Relaxed structures: PbIrF6

In PbIrF6, every Pb atom was replaced by Ge, Sr, Cd or Sn. Each began in the structure of PbIrF6, and the atoms and the lattice relaxed within its symmetry.

PbIrF6 (R-3), spin-polarized, relaxed in PBEsol (our DFT code) (doubtful):
{"group": "R-3", "cell": {"a": 5.426, "c": 15.307}, "sites": [["F", "18f", 0.0176, 0.2976, 0.4253], ["Ir", "3b", 0, 0, 0.5], ["Pb", "3a", 0, 0, 0]]}

PbIrF6 (R-3), spin-polarized, relaxed in r2SCAN (our DFT code):
{"group": "R-3", "cell": {"a": 5.344, "c": 15.361}, "sites": [["F", "18f", 0.0242, 0.6309, 0.0916], ["Ir", "3b", 0, 0, 0.5], ["Pb", "3a", 0, 0, 0]]}

PbIrF6 (R-3), spin-polarized, relaxed in HSE06 (our DFT code):
{"group": "R-3", "cell": {"a": 5.791, "c": 15.248}, "sites": [["F", "18f", 0.0281, 0.7441, 0.5742], ["Ir", "3b", 0, 0, 0.5], ["Pb", "3a", 0, 0, 0]]}

PbIrF6 (R-3), spin-polarized, relaxed in HISS (our DFT code) (doubtful: it relaxed to a cell whose proportions differ from the given one's by over 8%):
{"group": "R-3", "cell": {"a": 5.901, "c": 15.185}, "sites": [["F", "18f", 0.0462, 0.6154, 0.2406], ["Ir", "3b", 0, 0, 0.5], ["Pb", "3a", 0, 0, 0]]}

PbIrF6 (R-3), spin-polarized, relaxed in vdW-DF-cx (SIESTA):
{"group": "R-3", "cell": {"a": 5.218, "c": 14.92}, "sites": [["F", "18f", 0.0029, 0.6029, 0.0905], ["Ir", "3b", 0, 0, 0.5], ["Pb", "3a", 0, 0, 0]]}

GeIrF6 (R-3), relaxed in PBEsol (our DFT code) (doubtful):
{"group": "R-3", "cell": {"a": 5.168, "c": 14.211}, "sites": [["F", "18f", 0.0082, 0.3119, 0.5803], ["Ge", "3a", 0, 0, 0], ["Ir", "3b", 0, 0, 0.5]]}

GeIrF6 (R-3), relaxed in HSE06 (our DFT code) (doubtful: it relaxed to a cell whose proportions differ from the given one's by over 8%):
{"group": "R-3", "cell": {"a": 5.378, "c": 13.673}, "sites": [["F", "18f", 0.0154, 0.5873, 0.7462], ["Ge", "3a", 0, 0, 0], ["Ir", "3b", 0, 0, 0.5]]}

SrIrF6 (R-3), spin-polarized, relaxed in r2SCAN (our DFT code) (doubtful: it relaxed to a cell whose proportions differ from the given one's by over 8%):
{"group": "R-3", "cell": {"a": 5.366, "c": 15.378}, "sites": [["F", "18f", 0.0197, 0.7192, 0.4249], ["Ir", "3b", 0, 0, 0.5], ["Sr", "3a", 0, 0, 0]]}

SrIrF6 (R-3), spin-polarized, relaxed in HSE06 (our DFT code):
{"group": "R-3", "cell": {"a": 5.942, "c": 15.076}, "sites": [["F", "18f", 0.0415, 0.5973, 0.2413], ["Ir", "3b", 0, 0, 0.5], ["Sr", "3a", 0, 0, 0]]}

SrIrF6 (R-3), spin-polarized, relaxed in HISS (our DFT code):
{"group": "R-3", "cell": {"a": 6.045, "c": 15.025}, "sites": [["F", "18f", 0.0394, 0.4735, 0.2411], ["Ir", "3b", 0, 0, 0.5], ["Sr", "3a", 0, 0, 0]]}

CdIrF6 (R-3), spin-polarized, relaxed in HISS (our DFT code):
{"group": "R-3", "cell": {"a": 5.408, "c": 14.456}, "sites": [["Cd", "3a", 0, 0, 0], ["F", "18f", 0.0303, 0.635, 0.2446], ["Ir", "3b", 0, 0, 0.5]]}

SnIrF6 (R-3), relaxed in PBEsol (our DFT code) (doubtful):
{"group": "R-3", "cell": {"a": 5.278, "c": 14.929}, "sites": [["F", "18f", 0.0101, 0.3043, 0.4228], ["Ir", "3b", 0, 0, 0.5], ["Sn", "3a", 0, 0, 0]]}

SnIrF6 (R-3), relaxed in HSE06 (our DFT code) (doubtful: it relaxed to a cell whose proportions differ from the given one's by over 8%):
{"group": "R-3", "cell": {"a": 5.526, "c": 14.304}, "sites": [["F", "18f", 0.0084, 0.4053, 0.2485], ["Ir", "3b", 0, 0, 0.5], ["Sn", "3a", 0, 0, 0]]}

SnIrF6 (R-3), relaxed in vdW-DF-cx (SIESTA):
{"group": "R-3", "cell": {"a": 5.114, "c": 14.846}, "sites": [["F", "18f", 0.0018, 0.6213, 0.0893], ["Ir", "3b", 0, 0, 0.5], ["Sn", "3a", 0, 0, 0]]}

SnIrF6 (R-3), held on the lattice of PbIrF6, spin-polarized, relaxed in PBEsol (our DFT code) (doubtful):
{"group": "R-3", "cell": {"a": 5.426, "c": 15.307}, "sites": [["F", "18f", 0.011, 0.2955, 0.5753], ["Ir", "3b", 0, 0, 0.5], ["Sn", "3a", 0, 0, 0]]}

SnIrF6 (R-3), held on the lattice of PbIrF6, spin-polarized, relaxed in r2SCAN (our DFT code):
{"group": "R-3", "cell": {"a": 5.343, "c": 15.365}, "sites": [["F", "18f", 0.0065, 0.2995, 0.5756], ["Ir", "3b", 0, 0, 0.5], ["Sn", "3a", 0, 0, 0]]}
